Relaxed structures: P63/mmc Zr(0001) on P63/mmc TaS2(0001)

1 cell of Zr(0001) on 1 of TaS2(0001), with [1-210] along [11-20]; the film is strained by +2.6% and +2.6% in the plane and −1.7% along its normal. The learned potential PET-MAD placed the film on the substrate, for up to three pairs of terminations. DFT then relaxed up to 6 Å on each side of the interface, with the rest of the substrate held and the rest of the film rigid, and the same atoms of each slab alone.

The interface (4 S, 2 Ta and 5 Zr atoms), relaxed in r2SCAN+rVV10:
11
Lattice="3.322 0 0 -1.661 2.8769 0 0 0 34.56" pbc="T T F"
S -0.005 1.924 6.729
Ta -0.003 0.008 8.288
S -0.001 1.929 9.834
S 1.671 0.968 12.828
Ta 0.012 0.008 14.369
S 1.673 0.967 16.02
Zr 0.011 0.009 17.824
Zr 0.015 1.924 20.348
Zr 0.003 0.013 22.849
Zr 0.006 1.933 25.427
Zr -0.002 0.007 27.816

The slab of P63/mmc TaS2(0001) alone (4 S and 2 Ta atoms), relaxed in r2SCAN+rVV10:
6
Lattice="3.322 0 0 -1.661 2.8769 0 0 0 22.4" pbc="T T F"
S -0.005 1.924 6.612
Ta -0.003 0.008 8.171
S -0.001 1.929 9.717
S 1.662 0.969 12.684
Ta 0.013 0.004 14.233
S 1.662 0.969 15.79

The strained slab of P63/mmc Zr(0001) alone (5 Zr atoms), relaxed in r2SCAN+rVV10:
5
Lattice="3.322 0 0 -1.661 2.8769 0 0 0 23.04" pbc="T T F"
Zr 0.025 0 6.572
Zr 0.018 1.924 8.943
Zr 0.009 0.008 11.517
Zr 0.012 1.927 14.095
Zr 0.004 0.002 16.484
